Relaxed structures: Cu3Zn3P4

In Cu3Zn3P4, every Zn atom was replaced by Mg, Cd or Hg. Each began in the structure of Cu3Zn3P4, and the atoms and the lattice relaxed within its symmetry.

Cu3Cd3P4 (P-43m), held on the lattice of Cu3Zn3P4, relaxed in PBEsol (VASP):
{"group": "P-43m", "cell": {"a": 5.449}, "sites": [["Cd", "3c", 0, 0.5, 0.5], ["Cu", "3d", 0, 0, 0.5], ["P", "4e", 0.1939, 0.1939, 0.1939]]}
